Relaxed structures: Fm-3m BaS(100) on Pnma BaCeO3(010)

2 cells of BaS(100) on 1 of BaCeO3(010), with [010] along [100]; the film is strained by −2.4% and −2.8% in the plane and +1.2% along its normal. The learned potential PET-MAD placed the film on the substrate, for up to three pairs of terminations. DFT then relaxed up to 6 Å on each side of the interface, with the rest of the substrate held and the rest of the film rigid, and the same atoms of each slab alone.

The interface (22 Ba, 10 Ce, 30 O and 12 S atoms), relaxed in r2SCAN+rVV10:
74
Lattice="6.2092 0 0 0 6.2326 0 0 0 51.84" pbc="T T F"
Ba 5.971 3.268 6.741
O 3.321 3.578 6.7
O 0.221 5.765 6.7
Ba 2.868 6.078 6.744
O 4.304 1.198 8.453
O 1.199 1.917 8.455
Ce 6.197 0.03 8.797
Ce 3.092 3.086 8.797
O 5.048 4.304 9.059
O 1.945 5.045 9.061
O 6.076 0.482 11.019
O 2.976 2.635 11.02
Ba 0.153 3.139 11.051
Ba 3.259 6.213 11.053
O 4.842 4.493 12.857
O 1.737 4.856 12.857
Ce 0 0 13.23
Ce 3.105 3.116 13.23
O 4.472 1.377 13.603
O 1.368 1.74 13.603
Ba 2.965 0.041 15.421
Ba 6.07 3.075 15.421
O 3.206 3.612 15.421
O 0.101 5.737 15.421
O 4.472 1.377 17.239
O 1.368 1.74 17.239
Ce 0 0 17.612
Ce 3.105 3.116 17.612
O 4.842 4.493 17.985
O 1.737 4.856 17.985
O 6.108 0.496 19.804
O 3.003 2.62 19.804
Ba 0.14 3.158 19.804
Ba 3.244 6.191 19.804
O 4.842 4.493 21.622
O 1.737 4.856 21.622
Ce 0.002 0.004 21.993
Ce 3.107 3.112 21.993
O 4.481 1.383 22.375
O 1.376 1.733 22.376
Ba 2.964 0.041 24.228
Ba 6.069 3.076 24.228
O 3.206 3.578 24.198
O 0.1 5.77 24.198
O 4.46 1.355 26.096
O 1.357 1.76 26.093
Ce 3.1 3.146 26.364
Ce 6.204 6.203 26.364
O 4.949 4.392 26.615
O 1.844 4.957 26.614
Ba 6.202 3.206 28.828
Ba 3.099 6.146 28.824
S 6.202 0.116 29.169
S 3.097 3.003 29.169
S 6.185 3.15 32.178
S 3.081 6.205 32.178
Ba 6.186 0.025 32.264
Ba 3.081 3.098 32.265
Ba 3.076 0.006 35.457
S 6.181 0.006 35.457
S 3.076 3.122 35.457
Ba 6.181 3.122 35.457
S 3.076 0.006 38.688
Ba 6.181 0.006 38.688
Ba 3.076 3.122 38.688
S 6.181 3.122 38.688
Ba 3.08 0.009 41.923
S 6.184 0.01 41.932
S 3.08 3.126 41.932
Ba 6.185 3.125 41.923
S 3.082 0.005 45.084
Ba 6.185 0.003 45.106
Ba 3.081 3.119 45.106
S 6.186 3.121 45.084

The strained slab of Fm-3m BaS(100) alone (12 Ba and 12 S atoms), relaxed in r2SCAN+rVV10:
24
Lattice="6.2092 0 0 0 6.2326 0 0 0 30.24" pbc="T T F"
S 6.189 0.001 7.11
S 3.085 3.118 7.11
Ba 6.188 3.115 7.087
Ba 3.084 6.231 7.087
S 3.079 0.003 10.26
Ba 6.184 0.001 10.269
Ba 3.079 3.118 10.269
S 6.184 3.119 10.26
Ba 3.078 0.001 13.504
S 6.183 0.001 13.504
S 3.078 3.117 13.504
Ba 6.183 3.117 13.504
S 3.078 0.001 16.735
Ba 6.183 0.001 16.735
Ba 3.078 3.117 16.735
S 6.183 3.117 16.735
Ba 3.082 0.003 19.97
S 6.186 0.004 19.979
S 3.082 3.121 19.979
Ba 6.187 3.12 19.97
S 3.083 0 23.131
S 6.188 3.116 23.131
Ba 3.083 3.114 23.153
Ba 6.187 6.231 23.153

The interface (22 Ba, 10 Ce, 30 O and 12 S atoms), relaxed in r2SCAN+rVV10:
74
Lattice="6.2092 0 0 0 6.2326 0 0 0 51.84" pbc="T T F"
Ce 3.08 3.145 6.64
O 1.5 4.64 6.63
O 4.603 4.708 6.623
Ce 6.184 6.206 6.642
O 1.541 1.547 6.997
O 4.648 1.566 6.996
Ba 3.062 0.01 8.691
Ba 6.165 3.111 8.689
O 3.13 3.499 8.788
O 0.017 5.848 8.788
O 4.423 1.337 10.668
O 1.32 1.777 10.665
Ce 0 0 10.983
Ce 3.105 3.116 10.983
O 4.842 4.493 11.356
O 1.737 4.856 11.356
O 6.108 0.496 13.174
O 3.003 2.62 13.174
Ba 0.14 3.158 13.174
Ba 3.244 6.191 13.174
O 4.842 4.493 14.992
O 1.737 4.856 14.992
Ce 0 0 15.365
Ce 3.105 3.116 15.365
O 4.472 1.377 15.738
O 1.368 1.74 15.738
Ba 2.965 0.041 17.556
Ba 6.07 3.075 17.556
O 3.206 3.612 17.556
O 0.101 5.737 17.556
O 4.472 1.377 19.374
O 1.368 1.74 19.374
Ce 0 0 19.747
Ce 3.105 3.116 19.747
O 4.842 4.493 20.121
O 1.737 4.856 20.121
O 6.099 0.481 21.937
O 2.993 2.634 21.936
Ba 0.148 3.153 21.932
Ba 3.253 6.195 21.933
O 4.872 4.463 23.835
O 1.768 4.882 23.837
Ce 6.206 0.022 24.158
Ce 3.101 3.091 24.157
O 4.42 1.322 24.435
O 1.317 1.79 24.439
Ba 6.058 3.223 26.114
Ba 2.958 6.122 26.114
O 3.237 3.491 26.341
O 0.125 5.853 26.341
Ba 3.084 3.148 29.062
Ba 6.189 6.19 29.062
S 3.09 0.044 29.184
S 6.195 3.061 29.184
S 3.087 3.122 32.334
S 6.191 6.208 32.334
Ba 3.086 0.001 32.367
Ba 6.19 3.095 32.368
Ba 3.082 3.102 35.577
S 6.187 3.102 35.577
S 3.082 6.218 35.577
Ba 6.187 6.218 35.577
S 3.082 3.102 38.808
Ba 6.187 3.102 38.808
Ba 3.082 6.218 38.808
S 6.187 6.218 38.808
Ba 3.086 3.104 42.043
Ba 6.191 6.221 42.043
S 6.19 3.105 42.052
S 3.086 6.222 42.052
S 3.087 3.101 45.204
Ba 6.191 3.099 45.226
Ba 3.086 6.215 45.226
S 6.192 6.217 45.204
